Relaxed surfaces of Li7Al12Co10Sr (P4/nmm)

Miller indices refer to the conventional cell with roughly a = 4.0 Å, c = 54.4 Å. A slab's termination, or an adsorbate's site, needn't be the most stable one. Unless it was free, the lattice is the bulk crystal's, which may come from another functional.

A (101) slab (72 Al, 60 Co, 42 Li and 6 Sr atoms, net moment 9.1 μB), relaxed in r2SCAN with the first 76 atoms held:
180
Lattice="4.0235 0 0 0 54.7138 0 0 0 28.7456" pbc="T T F"
Co 0 7.992 11.985
Al 0 35.876 12.024
Al 2.012 9.396 12.089
Co 2.012 37.258 12.126
Co 0 10.792 12.192
Al 0 38.663 12.23
Al 2.012 12.191 12.295
Co 2.012 40.087 12.335
Co 0 13.591 12.398
Al 0 41.488 12.438
Al 2.012 15.015 12.503
Co 2.012 42.886 12.541
Co 0 16.42 12.607
Al 0 44.283 12.644
Al 2.012 17.802 12.709
Co 2.012 45.686 12.748
Li 0 19.723 12.85
Al 0 47.114 12.853
Li 2.012 22.027 13.02
Co 2.012 48.52 12.957
Al 0 49.9 13.058
Li 2.012 51.838 13.201
Li 0 54.122 13.37
Li 2.012 1.692 13.538
Sr 0 28.442 13.493
Al 0 3.631 13.681
Li 2.012 31.503 13.719
Co 2.012 5.01 13.783
Al 0 6.417 13.886
Li 0 33.795 13.888
Co 2.012 7.845 13.992
Al 2.012 35.728 14.031
Al 0 9.248 14.095
Co 0 37.108 14.132
Co 2.012 10.645 14.198
Al 2.012 38.515 14.236
Al 0 12.043 14.301
Co 0 39.939 14.341
Co 2.012 13.444 14.405
Al 2.012 41.34 14.444
Al 0 14.867 14.51
Co 0 42.738 14.547
Co 2.012 16.275 14.613
Al 0 17.654 14.715
Al 2.012 44.135 14.65
Co 0 45.538 14.754
Li 2.012 19.587 14.858
Al 2.012 46.966 14.859
Li 0 21.879 15.027
Co 0 48.372 14.963
Al 2.012 49.752 15.065
Li 0 51.691 15.208
Sr 2.012 24.94 15.252
Li 2.012 53.974 15.376
Li 0 1.544 15.544
Al 2.012 3.483 15.687
Li 0 31.355 15.725
Co 0 4.862 15.789
Al 2.012 6.269 15.893
Li 2.012 33.659 15.895
Co 0 7.696 15.998
Al 0 35.58 16.037
Al 2.012 9.1 16.101
Co 2.012 36.962 16.139
Co 0 10.496 16.204
Al 0 38.367 16.242
Al 2.012 11.895 16.308
Co 2.012 39.791 16.347
Co 0 13.295 16.411
Al 2.012 14.719 16.516
Al 0 41.192 16.451
Co 0 16.124 16.619
Co 2.012 42.59 16.554
Al 2.012 17.507 16.721
Al 0 43.987 16.657
Co 2.012 45.39 16.76
Li 0 32.209 7.275
Li 2.012 34.675 7.391
Al 0 36.363 7.921
Co 2.012 37.65 8.141
Al 0 39.047 8.203
Co 2.012 40.409 8.348
Al 0 41.806 8.399
Co 2.012 43.189 8.538
Al 0 44.58 8.607
Li 2.012 51.855 8.706
Co 2.012 45.973 8.758
Al 0 47.345 8.818
Li 0 54.453 8.88
Co 2.012 48.74 8.965
Al 0 50.048 8.956
Li 2.012 2.334 9.085
Sr 0 28.97 9.425
Li 2.012 32.08 9.46
Al 0 4.085 9.599
Li 0 34.19 9.678
Co 2.012 5.378 9.795
Al 0 6.78 9.838
Co 2.012 8.154 9.995
Al 0 9.559 10.036
Al 2.012 36.07 9.956
Co 2.012 10.946 10.195
Al 0 12.344 10.24
Co 0 37.425 10.156
Al 2.012 38.851 10.226
Co 2.012 13.742 10.414
Li 2.012 19.65 10.443
Co 0 40.244 10.377
Al 2.012 41.648 10.418
Al 0 15.132 10.452
Co 2.012 16.543 10.636
Al 0 17.864 10.641
Co 0 43.035 10.576
Al 2.012 44.433 10.624
Li 0 22.04 10.778
Co 0 45.826 10.791
Al 2.012 47.232 10.847
Co 0 48.65 10.983
Al 2.012 50.023 11.005
Li 0 52.001 11.018
Sr 2.012 25.327 11.145
Li 2.012 54.297 11.08
Li 0 1.858 11.355
Al 2.012 3.812 11.628
Li 0 31.77 11.668
Co 0 5.174 11.806
Li 2.012 34.001 11.824
Al 2.012 6.594 11.878
Li 0 19.381 16.922
Al 0 46.788 16.868
Co 2.012 48.208 16.94
Li 2.012 21.612 17.078
Al 0 49.57 17.117
Li 2.012 51.525 17.391
Sr 0 28.055 17.601
Li 2.012 1.381 17.727
Al 0 3.36 17.741
Li 0 53.799 17.665
Co 2.012 4.732 17.762
Al 0 6.15 17.899
Co 2.012 7.556 17.954
Li 2.012 31.342 17.968
Al 0 8.95 18.122
Al 2.012 35.518 18.105
Co 0 36.84 18.109
Co 2.012 10.347 18.17
Al 0 11.734 18.327
Li 0 33.732 18.302
Al 2.012 38.25 18.294
Co 0 39.64 18.331
Co 2.012 13.138 18.368
Al 0 14.532 18.52
Al 2.012 41.038 18.506
Co 2.012 15.958 18.59
Co 0 42.436 18.551
Al 2.012 43.824 18.709
Al 0 17.313 18.79
Co 0 45.228 18.75
Al 2.012 46.602 18.908
Co 0 48.005 18.95
Li 2.012 19.192 19.067
Al 2.012 49.298 19.147
Li 0 21.302 19.286
Sr 2.012 24.413 19.321
Li 0 51.048 19.661
Al 2.012 3.334 19.789
Co 0 4.642 19.78
Al 2.012 6.037 19.927
Li 2.012 53.643 19.865
Li 0 1.527 20.039
Co 0 7.41 19.988
Al 2.012 8.803 20.139
Co 0 10.193 20.208
Al 2.012 11.577 20.346
Co 0 12.973 20.398
Al 2.012 14.336 20.542
Co 0 15.732 20.605
Al 2.012 17.019 20.824
Li 0 18.708 21.354
Li 2.012 21.174 21.471

A (100) slab (72 Al, 60 Co, 42 Li and 6 Sr atoms, net moment 11.8 μB), relaxed in r2SCAN with the first 60 atoms held:
180
Lattice="4.0235 0 0 0 54.5656 0 0 0 25.4589" pbc="T T F"
Li 2.012 0 11.724
Li 0 2.29 11.724
Al 2.012 4.234 11.724
Co 0 5.617 11.724
Al 2.012 7.027 11.724
Co 0 8.459 11.724
Al 2.012 9.866 11.724
Co 0 11.266 11.724
Al 2.012 12.669 11.724
Co 0 14.073 11.724
Al 2.012 15.501 11.724
Co 0 16.91 11.724
Al 2.012 18.296 11.724
Li 0 20.222 11.724
Li 2.012 22.532 11.724
Sr 0 28.965 11.724
Li 2.012 32.034 11.724
Li 0 34.332 11.724
Al 2.012 36.27 11.724
Co 0 37.653 11.724
Al 2.012 39.065 11.724
Co 0 40.492 11.724
Al 2.012 41.897 11.724
Co 0 43.299 11.724
Al 2.012 44.699 11.724
Co 0 46.106 11.724
Al 2.012 47.538 11.724
Co 0 48.949 11.724
Al 2.012 50.332 11.724
Li 0 52.276 11.724
Li 0 0 13.735
Li 2.012 2.29 13.735
Al 0 4.234 13.735
Co 2.012 5.617 13.735
Al 0 7.027 13.735
Co 2.012 8.459 13.735
Al 0 9.866 13.735
Co 2.012 11.267 13.735
Al 0 12.669 13.735
Co 2.012 14.074 13.735
Al 0 15.501 13.735
Co 2.012 16.912 13.735
Al 0 18.296 13.735
Li 2.012 20.234 13.735
Li 0 22.532 13.735
Sr 2.012 25.601 13.735
Li 0 32.034 13.735
Li 2.012 34.344 13.735
Al 0 36.27 13.735
Co 2.012 37.656 13.735
Al 0 39.065 13.735
Co 2.012 40.493 13.735
Al 0 41.897 13.735
Co 2.012 43.299 13.735
Al 0 44.699 13.735
Co 2.012 46.107 13.735
Al 0 47.538 13.735
Co 2.012 48.949 13.735
Al 0 50.332 13.735
Li 2.012 52.276 13.735
Li 2.012 0.001 7.222
Li 0 2.609 7.233
Li 0 19.875 7.227
Li 2.012 32.319 7.224
Li 0 34.707 7.217
Li 0 51.958 7.234
Li 2.012 22.383 7.344
Al 2.012 4.391 7.623
Al 2.012 18.126 7.613
Al 2.012 36.431 7.616
Al 2.012 50.176 7.623
Co 0 5.695 7.726
Al 2.012 7.097 7.682
Co 0 8.471 7.724
Al 2.012 9.873 7.675
Co 0 11.265 7.71
Al 2.012 12.656 7.671
Co 0 14.055 7.727
Al 2.012 15.426 7.681
Co 0 16.833 7.733
Sr 0 29.119 7.731
Co 0 37.74 7.73
Al 2.012 39.137 7.682
Co 0 40.511 7.723
Al 2.012 41.91 7.673
Co 0 43.302 7.707
Al 2.012 44.695 7.675
Co 0 46.096 7.723
Al 2.012 47.47 7.683
Co 0 48.872 7.726
Li 0 0.003 9.43
Li 2.012 2.291 9.533
Li 2.012 20.181 9.532
Li 0 22.353 9.546
Li 0 32.226 9.486
Li 2.012 34.398 9.549
Li 2.012 52.277 9.533
Sr 2.012 25.585 9.558
Al 0 4.263 9.665
Co 2.012 5.636 9.746
Al 0 7.059 9.714
Al 0 9.869 9.698
Al 0 12.659 9.698
Al 0 15.468 9.715
Al 0 18.268 9.669
Al 0 36.302 9.66
Al 0 39.099 9.713
Al 0 41.905 9.697
Al 0 44.698 9.697
Al 0 47.507 9.714
Co 2.012 48.931 9.746
Al 0 50.302 9.666
Co 2.012 8.466 9.761
Co 2.012 11.266 9.751
Co 2.012 14.066 9.759
Co 2.012 16.897 9.752
Co 2.012 37.673 9.75
Co 2.012 40.502 9.761
Co 2.012 43.3 9.751
Co 2.012 46.1 9.762
Co 0 5.635 15.713
Al 2.012 7.058 15.745
Co 0 8.465 15.697
Co 0 11.265 15.708
Co 0 14.064 15.698
Al 2.012 15.467 15.746
Co 0 16.893 15.709
Co 0 37.669 15.707
Al 2.012 39.098 15.743
Co 0 40.5 15.7
Co 0 43.3 15.708
Co 0 46.1 15.698
Al 2.012 47.507 15.744
Co 0 48.93 15.713
Al 2.012 4.263 15.793
Al 2.012 9.868 15.761
Al 2.012 12.661 15.762
Al 2.012 18.263 15.799
Al 2.012 36.297 15.79
Al 2.012 41.906 15.761
Al 2.012 44.697 15.761
Al 2.012 50.302 15.794
Li 0 2.289 15.926
Li 0 20.168 15.91
Sr 0 28.981 15.901
Li 2.012 32.213 15.913
Li 0 34.385 15.927
Li 0 52.275 15.926
Li 2.012 -0.003 16.029
Li 2.012 22.34 15.973
Co 2.012 5.694 17.733
Co 2.012 8.47 17.736
Co 2.012 14.054 17.736
Co 2.012 16.826 17.729
Sr 2.012 25.447 17.728
Co 2.012 37.733 17.725
Co 2.012 40.51 17.732
Co 2.012 43.301 17.749
Co 2.012 46.094 17.735
Co 2.012 48.871 17.733
Al 0 4.39 17.836
Al 0 7.096 17.776
Al 0 9.871 17.783
Co 2.012 11.263 17.751
Al 0 12.656 17.786
Al 0 15.428 17.777
Al 0 18.135 17.843
Al 0 36.44 17.846
Al 0 39.139 17.777
Al 0 41.91 17.788
Al 0 44.693 17.784
Al 0 47.469 17.777
Al 0 50.175 17.836
Li 0 32.183 18.115
Li 0 -0.001 18.237
Li 2.012 2.607 18.224
Li 2.012 19.859 18.242
Li 0 22.247 18.234
Li 2.012 34.691 18.232
Li 2.012 51.957 18.226

A (102) slab (72 Al, 60 Co, 42 Li and 6 Sr atoms, net moment 12.1 μB), relaxed in r2SCAN with the first 120 atoms held:
180
Lattice="4.0235 0 0 0 55.1558 0 0 0 31.926" pbc="T T F"
Al 0 5.778 12.013
Li 2.012 33.39 12.018
Al 2.012 46.736 11.952
Co 2.012 7.195 12.222
Co 0 48.131 12.158
Al 0 35.295 12.299
Al 0 8.587 12.427
Al 2.012 49.5 12.36
Co 2.012 36.666 12.501
Co 2.012 9.972 12.631
Li 0 51.423 12.644
Al 0 38.06 12.706
Al 0 11.359 12.836
Co 2.012 39.472 12.915
Co 2.012 12.749 13.041
Li 2.012 53.688 12.978
Al 0 40.862 13.12
Al 0 14.161 13.249
Sr 0 27.774 13.223
Li 0 0.798 13.312
Co 2.012 42.249 13.324
Co 2.012 15.557 13.455
Al 0 43.634 13.528
Al 2.012 2.721 13.595
Al 0 16.926 13.657
Li 2.012 30.81 13.671
Co 2.012 45.026 13.734
Co 0 4.089 13.797
Li 2.012 18.843 13.939
Al 0 46.443 13.943
Al 2.012 5.485 14.003
Li 0 33.084 14.006
Co 2.012 47.838 14.148
Co 0 6.901 14.212
Li 0 21.117 14.275
Al 2.012 35.001 14.289
Al 2.012 8.293 14.417
Al 0 49.206 14.35
Co 0 36.37 14.491
Co 0 9.678 14.621
Li 2.012 51.129 14.634
Sr 2.012 24.153 14.723
Al 2.012 37.766 14.697
Al 2.012 11.066 14.826
Co 0 39.178 14.905
Co 0 12.455 15.031
Li 0 53.395 14.968
Al 2.012 40.568 15.11
Al 2.012 13.867 15.239
Li 2.012 0.504 15.302
Co 0 41.955 15.314
Co 0 15.261 15.445
Al 2.012 43.341 15.519
Al 0 2.427 15.586
Al 2.012 16.632 15.647
Li 0 30.517 15.661
Co 0 44.733 15.724
Co 2.012 3.796 15.787
Li 0 18.538 15.928
Al 2.012 46.149 15.933
Al 0 5.191 15.993
Li 2.012 32.802 15.998
Co 0 47.544 16.139
Co 2.012 6.608 16.202
Li 2.012 20.823 16.265
Al 0 34.708 16.279
Al 2.012 48.913 16.34
Al 0 8 16.407
Co 2.012 36.079 16.481
Co 2.012 9.385 16.612
Li 0 50.836 16.624
Al 0 37.473 16.687
Al 0 10.772 16.816
Co 2.012 38.885 16.895
Co 2.012 12.162 17.021
Li 2.012 53.101 16.958
Al 0 40.275 17.1
Al 0 13.574 17.229
Sr 0 27.187 17.203
Li 0 0.211 17.292
Co 2.012 41.662 17.305
Co 2.012 14.97 17.435
Al 0 43.047 17.509
Al 2.012 2.134 17.576
Al 0 16.339 17.637
Li 2.012 30.223 17.651
Co 2.012 44.439 17.714
Co 0 3.502 17.778
Li 2.012 18.256 17.92
Al 0 45.856 17.923
Al 2.012 4.898 17.983
Li 0 32.497 17.987
Co 2.012 47.251 18.129
Co 0 6.314 18.192
Li 0 20.53 18.255
Al 2.012 34.414 18.269
Al 0 48.619 18.331
Al 2.012 7.706 18.398
Co 0 35.783 18.471
Co 0 9.091 18.602
Li 2.012 50.542 18.614
Sr 2.012 23.566 18.703
Al 2.012 37.179 18.677
Al 2.012 10.479 18.806
Co 0 38.591 18.885
Li 0 52.808 18.948
Co 0 11.868 19.011
Al 2.012 39.981 19.09
Al 2.012 13.28 19.22
Co 0 41.368 19.295
Li 2.012 55.073 19.282
Co 0 14.674 19.425
Al 2.012 42.754 19.499
Al 0 1.84 19.566
Al 2.012 16.045 19.627
Co 0 44.145 19.704
Co 2.012 3.209 19.768
Li 0 17.951 19.908
Al 2.012 45.562 19.913
Al 0 4.604 19.974
Li 0 32.095 7.251
Li 2.012 34.483 7.561
Al 0 36.09 8.24
Co 2.012 37.353 8.552
Al 0 38.744 8.718
Co 2.012 40.09 8.964
Sr 0 28.869 9.14
Al 0 41.481 9.117
Li 2.012 31.83 9.436
Co 2.012 42.853 9.356
Al 0 44.24 9.528
Li 0 33.806 9.84
Co 2.012 45.624 9.777
Al 0 46.998 9.93
Co 2.012 48.391 10.195
Al 2.012 35.643 10.257
Al 0 49.705 10.305
Li 2.012 51.525 10.27
Co 0 36.975 10.543
Al 2.012 38.394 10.723
Li 0 54.012 10.779
Li 2.012 1.374 11.013
Co 0 39.774 10.974
Al 2.012 41.175 11.118
Co 0 42.547 11.374
Al 2.012 43.943 11.525
Al 0 3.097 11.569
Li 0 31.248 11.655
Co 2.012 4.392 11.841
Co 0 45.323 11.791
Co 2.012 6.018 20.135
Co 0 46.948 20.085
Li 2.012 20.092 20.271
Al 0 7.397 20.401
Al 2.012 48.243 20.357
Co 2.012 8.793 20.552
Al 0 10.165 20.808
Li 0 49.966 20.913
Co 2.012 11.566 20.952
Li 2.012 52.484 21.147
Al 0 12.946 21.203
Co 2.012 14.365 21.383
Al 2.012 1.635 21.621
Co 0 2.949 21.731
Al 0 15.697 21.669
Li 0 54.971 21.656
Al 2.012 4.342 21.996
Co 0 5.717 22.149
Li 2.012 17.534 22.086
Al 2.012 7.1 22.398
Li 0 19.51 22.49
Co 0 8.487 22.57
Al 2.012 9.859 22.809
Sr 2.012 22.472 22.786
Co 0 11.25 22.962
Al 2.012 12.596 23.208
Co 0 13.987 23.374
Al 2.012 15.25 23.686
Li 0 16.858 24.365
Li 2.012 19.245 24.675

A (102) slab (72 Al, 60 Co, 42 Li and 6 Sr atoms, net moment 10.3 μB), relaxed in r2SCAN with the first 66 atoms held:
180
Lattice="4.0235 0 0 0 55.1558 0 0 0 27.2812" pbc="T T F"
Co 2.012 4.383 11.475
Li 0 19.125 11.615
Al 2.012 46.736 11.62
Al 0 5.778 11.68
Li 2.012 33.39 11.685
Co 0 48.131 11.826
Co 2.012 7.195 11.889
Li 2.012 21.41 11.952
Al 0 35.295 11.966
Al 2.012 49.5 12.028
Al 0 8.587 12.095
Co 2.012 36.666 12.169
Co 2.012 9.972 12.299
Li 0 51.423 12.311
Al 0 38.06 12.374
Al 0 11.359 12.504
Co 2.012 39.472 12.583
Li 2.012 53.688 12.645
Co 2.012 12.749 12.709
Al 0 40.862 12.787
Al 0 14.161 12.917
Sr 0 27.774 12.891
Li 0 0.798 12.98
Co 2.012 42.249 12.992
Co 2.012 15.557 13.123
Al 0 43.634 13.196
Al 2.012 2.721 13.263
Al 0 16.926 13.325
Li 2.012 30.81 13.339
Co 2.012 45.026 13.402
Co 0 4.089 13.465
Li 2.012 18.843 13.607
Al 0 46.443 13.61
Al 2.012 5.485 13.671
Li 0 33.084 13.674
Co 2.012 47.838 13.816
Co 0 6.901 13.88
Li 0 21.117 13.943
Al 2.012 35.001 13.957
Al 0 49.206 14.018
Al 2.012 8.293 14.085
Co 0 36.37 14.159
Co 0 9.678 14.289
Li 2.012 51.129 14.302
Sr 2.012 24.153 14.39
Al 2.012 37.766 14.364
Al 2.012 11.066 14.494
Co 0 39.178 14.573
Li 0 53.395 14.636
Co 0 12.455 14.699
Al 2.012 40.568 14.778
Al 2.012 13.867 14.907
Li 2.012 0.504 14.97
Co 0 41.955 14.982
Co 0 15.261 15.113
Al 2.012 43.341 15.187
Al 0 2.427 15.253
Al 2.012 16.632 15.315
Li 0 30.517 15.329
Co 0 44.733 15.392
Co 2.012 3.796 15.455
Li 0 18.538 15.596
Al 2.012 46.149 15.601
Al 0 5.191 15.661
Li 2.012 32.802 15.666
Co 0 47.544 15.806
Li 2.012 34.465 7.185
Li 2.012 22.307 7.618
Al 0 6.324 7.809
Co 2.012 7.801 7.944
Al 0 36.073 7.936
Li 0 51.829 7.887
Co 0 48.725 7.999
Al 2.012 50.029 7.967
Al 0 9.165 8.081
Co 2.012 37.359 8.225
Li 2.012 54.397 8.165
Co 2.012 10.557 8.326
Al 0 38.74 8.389
Li 0 1.847 8.542
Al 0 11.943 8.5
Co 2.012 40.091 8.63
Co 2.012 13.33 8.745
Al 0 41.476 8.786
Al 0 14.701 8.913
Sr 0 28.456 8.938
Li 2.012 31.701 8.935
Co 2.012 42.847 9.021
Al 2.012 3.549 9.104
Co 2.012 16.084 9.167
Li 2.012 19.253 9.191
Al 0 44.223 9.197
Al 0 17.41 9.295
Co 2.012 45.608 9.432
Li 0 33.786 9.529
Co 0 4.693 9.559
Al 2.012 6.112 9.676
Al 0 46.966 9.662
Li 0 21.591 9.797
Co 2.012 48.404 9.774
Al 2.012 35.636 9.916
Co 0 7.491 9.955
Al 2.012 8.886 10.097
Al 0 49.828 10.08
Co 0 36.98 10.222
Li 2.012 51.767 10.194
Co 0 10.258 10.344
Sr 2.012 24.761 10.346
Al 2.012 38.395 10.391
Li 0 54.067 10.366
Al 2.012 11.653 10.495
Co 0 39.774 10.644
Li 2.012 1.165 10.784
Co 0 13.029 10.764
Al 2.012 41.172 10.786
Al 2.012 14.426 10.92
Co 0 42.544 11.044
Al 0 3.024 11.246
Co 0 15.825 11.178
Li 0 31.201 11.21
Al 2.012 43.939 11.193
Al 2.012 17.202 11.292
Co 0 45.316 11.459
Co 2.012 6.611 15.822
Al 0 34.725 15.99
Al 2.012 48.903 16.035
Al 0 7.989 16.088
Li 2.012 20.726 16.072
Co 2.012 36.102 16.103
Co 2.012 9.383 16.238
Al 0 37.501 16.361
Al 0 10.755 16.495
Co 2.012 38.898 16.517
Li 0 50.762 16.497
Co 2.012 12.153 16.637
Al 0 40.275 16.786
Al 0 13.532 16.89
Sr 0 27.167 16.936
Co 2.012 41.669 16.938
Li 2.012 53.016 16.915
Li 0 0.16 17.087
Co 2.012 14.948 17.059
Al 2.012 2.099 17.202
Al 0 43.041 17.185
Co 2.012 44.437 17.326
Al 0 16.291 17.365
Co 0 3.523 17.507
Li 2.012 30.336 17.484
Al 2.012 4.962 17.619
Al 0 45.815 17.605
Co 2.012 47.234 17.722
Co 0 6.319 17.849
Li 2.012 18.142 17.753
Al 2.012 34.517 17.986
Al 2.012 7.704 18.084
Li 0 32.674 18.091
Co 0 35.843 18.114
Al 0 48.378 18.177
Co 0 9.08 18.26
Li 0 20.227 18.347
Sr 2.012 23.471 18.344
Al 2.012 37.226 18.369
Al 2.012 10.451 18.495
Co 0 38.597 18.537
Co 0 11.836 18.651
Li 2.012 50.08 18.739
Al 2.012 39.985 18.781
Al 2.012 13.187 18.892
Co 0 41.37 18.955
Co 0 14.568 19.056
Li 0 52.686 19.116
Al 2.012 42.762 19.2
Al 0 1.898 19.314
Co 2.012 3.202 19.283
Al 2.012 15.854 19.345
Co 0 44.127 19.337
Li 2.012 0.098 19.394
Al 2.012 45.603 19.472
Li 0 29.621 19.663
Li 0 17.463 20.096

A (103) slab (72 Al, 60 Co, 42 Li and 6 Sr atoms, net moment 11.2 μB), relaxed in r2SCAN with the first 70 atoms held:
180
Lattice="4.0235 0 0 0 55.8848 0 0 0 27.3724" pbc="T T F"
Al 0 11.501 11.512
Co 2.012 48.662 11.491
Co 0 39.971 11.629
Al 2.012 2.83 11.654
Li 2.012 21.566 11.678
Co 2.012 12.872 11.815
Li 0 31.277 11.766
Al 0 50.013 11.79
Al 2.012 41.342 11.932
Co 0 4.181 11.953
Al 0 14.266 12.123
Co 0 42.711 12.235
Li 2.012 51.911 12.209
Al 2.012 5.558 12.258
Li 2.012 33.533 12.265
Co 2.012 15.644 12.428
Al 2.012 44.079 12.537
Co 0 6.956 12.567
Al 0 16.995 12.727
Al 0 35.414 12.681
Li 0 54.147 12.704
Co 0 45.453 12.841
Al 2.012 8.33 12.871
Co 2.012 36.767 12.98
Li 2.012 18.887 13.146
Sr 0 27.846 13.067
Li 2.012 0.497 13.199
Co 0 9.697 13.173
Al 2.012 46.851 13.151
Al 0 38.143 13.285
Al 2.012 11.066 13.476
Co 0 48.228 13.455
Al 0 2.396 13.619
Li 0 21.131 13.642
Co 2.012 39.537 13.593
Li 2.012 30.843 13.73
Co 0 12.437 13.779
Al 2.012 49.578 13.754
Co 2.012 3.746 13.917
Al 0 40.908 13.896
Al 2.012 13.831 14.088
Al 0 5.123 14.222
Li 0 33.087 14.227
Co 2.012 42.277 14.199
Li 0 51.477 14.174
Sr 2.012 24.128 14.305
Co 0 15.207 14.392
Co 2.012 6.521 14.531
Al 0 43.644 14.502
Al 2.012 34.979 14.645
Al 2.012 16.56 14.692
Li 2.012 53.712 14.668
Al 0 7.895 14.835
Co 2.012 45.018 14.806
Co 0 36.33 14.944
Co 2.012 9.263 15.138
Li 0 18.441 15.107
Al 0 46.416 15.115
Li 0 0.063 15.163
Al 2.012 37.708 15.249
Al 0 10.632 15.44
Co 2.012 47.793 15.419
Al 2.012 1.961 15.583
Li 2.012 20.697 15.607
Co 0 39.102 15.557
Co 2.012 12.003 15.744
Li 0 30.408 15.694
Al 0 49.144 15.718
Co 0 3.312 15.882
Al 2.012 40.473 15.861
Li 0 32.412 7.508
Al 2.012 3.99 7.689
Co 0 40.933 7.825
Li 2.012 34.821 7.946
Li 2.012 52.502 7.933
Al 2.012 42.297 7.969
Co 0 5.177 8.058
Li 0 55.294 8.222
Al 2.012 6.567 8.324
Al 0 14.974 8.289
Co 0 43.598 8.332
Co 2.012 16.434 8.542
Al 2.012 44.974 8.585
Co 0 7.87 8.668
Al 0 17.701 8.671
Li 2.012 19.498 8.655
Al 0 36.399 8.707
Al 2.012 9.258 8.923
Co 0 46.326 8.932
Co 2.012 37.693 9.042
Sr 0 28.877 9.092
Li 2.012 1.514 9.159
Al 2.012 47.692 9.19
Co 0 10.603 9.266
Li 0 21.862 9.394
Al 0 39.034 9.374
Al 2.012 11.996 9.458
Co 0 49.072 9.531
Al 0 3.33 9.632
Co 2.012 40.42 9.607
Li 2.012 31.927 9.651
Al 2.012 50.387 9.788
Co 0 13.27 9.925
Co 2.012 4.647 10.013
Al 0 41.82 10.022
Li 0 52.257 10.027
Al 2.012 14.64 10.136
Li 0 34.019 10.163
Al 0 6.041 10.303
Sr 2.012 25.078 10.322
Co 2.012 43.158 10.306
Li 2.012 54.537 10.383
Co 0 16.041 10.504
Al 0 44.536 10.569
Co 2.012 7.4 10.651
Al 2.012 17.392 10.722
Al 2.012 35.884 10.664
Al 0 8.789 10.895
Co 2.012 45.887 10.922
Li 0 19.301 11.002
Co 0 37.204 11.039
Li 0 0.93 11.158
Co 2.012 10.144 11.239
Al 0 47.278 11.176
Al 2.012 38.599 11.31
Al 0 13.375 16.063
Co 0 41.83 16.134
Al 2.012 4.696 16.196
Li 2.012 51.044 16.214
Co 2.012 14.77 16.333
Li 2.012 32.673 16.371
Co 0 6.087 16.45
Al 2.012 43.185 16.477
Al 0 34.582 16.65
Al 0 16.09 16.709
Co 0 44.574 16.721
Al 2.012 7.438 16.804
Co 2.012 35.933 16.868
Li 0 53.321 16.989
Co 0 8.816 17.066
Sr 0 26.896 17.051
Al 2.012 45.933 17.07
Li 2.012 17.955 17.21
Al 0 37.334 17.237
Li 2.012 55.602 17.346
Al 2.012 10.155 17.35
Co 2.012 38.704 17.447
Co 0 47.327 17.359
Al 0 1.587 17.584
Li 0 20.048 17.722
Al 2.012 48.644 17.74
Co 2.012 2.902 17.841
Co 0 11.554 17.765
Al 0 39.978 17.914
Al 2.012 12.94 17.998
Li 2.012 30.112 17.979
Co 2.012 41.371 18.107
Al 0 4.282 18.183
Li 0 50.46 18.214
Co 0 14.281 18.331
Sr 2.012 23.097 18.281
Co 2.012 5.648 18.44
Al 0 42.716 18.45
Al 2.012 15.575 18.665
Li 0 32.476 18.717
Al 2.012 34.273 18.701
Co 2.012 44.104 18.704
Al 0 7 18.787
Co 0 35.54 18.831
Co 2.012 8.376 19.04
Al 0 45.407 19.049
Al 2.012 37 19.083
Li 2.012 52.564 19.15
Co 2.012 46.797 19.315
Al 0 9.677 19.403
Li 0 17.153 19.426
Li 0 55.357 19.439
Co 2.012 11.041 19.548
Al 0 47.984 19.683
Li 2.012 19.562 19.864
